Relaxed surfaces of Ni3P (I-4)

Miller indices refer to the conventional cell with roughly a = 8.9 Å, c = 4.4 Å. A slab's termination, or an adsorbate's site, needn't be the most stable one. Unless it was free, the lattice is the bulk crystal's, which may come from another functional.

A (110) slab with O added as an adsorbate (Ni48OP16), relaxed in RPBE with the first 32 atoms held:
65
Lattice="2.2096 6.3835 0 -8.8383 0 0 0 0 25.445" pbc="T T F"
Ni -4.427 3.043 5.985
Ni -0.008 3.043 5.985
Ni -3.389 5.513 5.984
Ni 1.03 5.513 5.984
P -5.597 4.859 6.143
P -1.178 4.859 6.143
Ni -7.744 0.686 6.245
Ni -3.325 0.686 6.245
P -5.549 1.262 6.533
P -1.13 1.262 6.533
Ni -6.711 3.117 7.015
Ni -2.292 3.117 7.015
Ni -4.363 4.438 8.137
Ni 0.056 4.438 8.137
Ni -6.574 5.696 8.091
Ni -2.155 5.696 8.091
Ni -4.376 1.978 8.415
Ni 0.043 1.978 8.415
Ni -6.561 0.703 8.535
Ni -2.142 0.703 8.535
Ni -6.654 3.374 9.48
Ni -2.235 3.374 9.48
P -5.429 5.27 9.872
P -1.01 5.27 9.872
P -5.571 1.643 10.333
P -1.152 1.643 10.333
Ni -3.223 5.699 10.443
Ni 1.196 5.699 10.443
Ni -7.806 1.041 10.755
Ni -3.387 1.041 10.755
Ni -4.405 3.492 10.808
Ni 0.014 3.492 10.808
Ni -6.618 2.882 12.147
Ni -2.196 2.879 12.143
Ni -5.603 5.338 12.174
Ni -1.192 5.338 12.185
Ni -5.413 0.705 12.486
Ni -0.994 0.686 12.507
P -3.363 4.736 12.587
P 1.051 4.729 12.587
P -7.642 1.095 13.103
P -3.188 1.114 13.113
Ni -4.434 3.003 13.47
Ni -0.038 3 13.459
Ni -4.358 5.694 14.363
Ni 0.06 5.697 14.362
Ni -6.564 4.433 14.49
Ni -2.163 4.37 14.519
Ni -4.417 0.669 14.825
Ni -6.576 1.979 14.812
Ni 0.02 0.723 14.916
Ni -2.219 1.927 14.996
Ni -4.415 3.277 15.942
Ni -0.019 3.346 15.884
P -3.295 5.226 16.332
P 1.162 5.241 16.332
Ni -1.049 5.829 16.631
Ni -5.439 5.779 16.697
P -7.75 1.62 16.832
Ni -6.58 3.447 16.927
Ni -5.554 0.955 16.999
P -3.427 1.61 16.979
Ni -2.134 3.548 17.023
Ni -1.058 0.922 17.135
O -2.439 2.018 18.247

A (110) slab with O added as an adsorbate (Ni48OP16), relaxed in RPBE with the first 32 atoms held:
65
Lattice="2.2096 6.3835 0 -8.8383 0 0 0 0 25.445" pbc="T T F"
Ni -4.427 3.043 5.985
Ni -0.008 3.043 5.985
Ni -3.389 5.513 5.984
Ni 1.03 5.513 5.984
P -5.597 4.859 6.143
P -1.178 4.859 6.143
Ni -7.744 0.686 6.245
Ni -3.325 0.686 6.245
P -5.549 1.262 6.533
P -1.13 1.262 6.533
Ni -6.711 3.117 7.015
Ni -2.292 3.117 7.015
Ni -4.363 4.438 8.137
Ni 0.056 4.438 8.137
Ni -6.574 5.696 8.091
Ni -2.155 5.696 8.091
Ni -4.376 1.978 8.415
Ni 0.043 1.978 8.415
Ni -6.561 0.703 8.535
Ni -2.142 0.703 8.535
Ni -6.654 3.374 9.48
Ni -2.235 3.374 9.48
P -5.429 5.27 9.872
P -1.01 5.27 9.872
P -5.571 1.643 10.333
P -1.152 1.643 10.333
Ni -3.223 5.699 10.443
Ni 1.196 5.699 10.443
Ni -7.806 1.041 10.755
Ni -3.387 1.041 10.755
Ni -4.405 3.492 10.808
Ni 0.014 3.492 10.808
Ni -6.617 2.867 12.136
Ni -2.179 2.873 12.127
Ni -5.602 5.331 12.179
Ni -1.164 5.343 12.191
Ni -5.419 0.682 12.5
Ni -0.991 0.663 12.547
P -3.349 4.732 12.582
P 1.058 4.719 12.602
P -7.655 1.064 13.119
P -3.204 1.107 13.071
Ni -4.422 3 13.438
Ni -0.018 2.975 13.45
Ni -4.339 5.673 14.37
Ni 0.077 5.659 14.419
Ni -2.162 4.347 14.502
Ni -6.566 4.424 14.514
Ni -6.497 1.965 14.713
Ni -4.351 0.628 14.842
Ni -2.153 1.896 14.839
Ni 0.07 0.759 15.023
Ni -4.466 3.218 15.88
Ni -0.054 3.205 15.879
P -3.326 5.078 16.366
P 1.069 5.067 16.399
Ni -5.492 5.628 16.628
Ni -1.147 5.627 16.673
P -3.455 1.482 16.812
Ni -5.666 0.846 16.906
Ni -6.616 3.275 16.861
Ni -2.209 3.29 16.961
Ni -1.367 0.765 17.135
P -7.85 1.503 17.104
O 0.081 1.393 18.4
